Relaxed point defects in TaV2C2 (R-3m)

Each is one defect in a periodic cell, named by the atoms that it adds and removes. Nearby atoms may have rearranged, and its site needn't be the most stable one. Unless it was free, the lattice is the bulk crystal's, which may come from another functional.

One interstitial Co atom (C26CoTa13V26), relaxed in LDA with the lattice free:
66
Lattice="-4.5014 -4.3308 6.9018 -6.0158 1.7286 -6.9132 1.4975 -6.0819 -6.9155" pbc="T T T"
Ta -4.527 -4.364 -13.801
Co -5.792 -5.129 -10.377
V -4.282 -4.219 -9.204
C -6 -5.216 -8.411
C -4.51 -2.56 -8.264
C -2.95 -5.241 -8.24
Ta -7.514 -6.081 -6.955
Ta -4.518 -6.083 -6.951
Ta -6.013 -3.498 -6.961
Ta -1.494 -6.089 -6.89
Ta -2.994 -3.463 -6.902
Ta -4.499 -0.88 -6.935
C -8.998 -6.928 -5.59
C -6.018 -6.947 -5.591
C -3.038 -6.946 -5.585
C -7.516 -4.35 -5.596
C -4.516 -4.357 -5.592
C -1.549 -4.315 -5.581
C -6.009 -1.819 -5.614
C -3.01 -1.737 -5.565
C -4.493 0.867 -5.557
C 0.008 -6.955 -5.442
V -1.637 -7.886 -4.578
V -7.486 -7.789 -4.566
V -4.534 -7.82 -4.571
V -9.012 -5.197 -4.574
V -6.018 -5.217 -4.588
V -3.041 -5.213 -4.563
V -0.051 -5.009 -4.604
V -7.518 -2.651 -4.572
V -4.497 -2.648 -4.57
V -1.522 -2.581 -4.551
V -5.852 -0.177 -4.615
V -3.001 -0.01 -4.55
V -5.973 -8.677 -2.371
V -3.025 -8.698 -2.372
V -4.533 -6.066 -2.383
V -7.497 -6.048 -2.386
V -1.66 -6.025 -2.36
V -9.031 -3.496 -2.371
V -6.01 -3.476 -2.381
V -3.014 -3.457 -2.369
V -0.014 -3.433 -2.375
V -7.569 -1.044 -2.353
V -4.467 -0.887 -2.368
V -1.502 -0.868 -2.347
C -3.04 -6.952 -1.363
C -6.009 -6.932 -1.37
C -7.512 -4.334 -1.37
C -4.515 -4.335 -1.369
C -1.511 -4.322 -1.361
C -6.004 -1.746 -1.375
C -4.502 -9.552 -1.348
C -9.054 -1.769 -1.338
C -3.002 -1.735 -1.345
C -0.008 -1.739 -1.343
Ta -4.51 -7.791 -0.029
Ta -6.012 -5.199 -0.016
Ta -3.018 -5.202 -0.009
Ta -7.514 -2.613 -0.004
Ta -4.516 -2.608 -0.018
Ta -1.503 -2.605 0.012
C -4.513 -6.066 1.338
C -6.013 -3.471 1.342
C -3.014 -3.492 1.343
V -4.521 -4.348 2.352
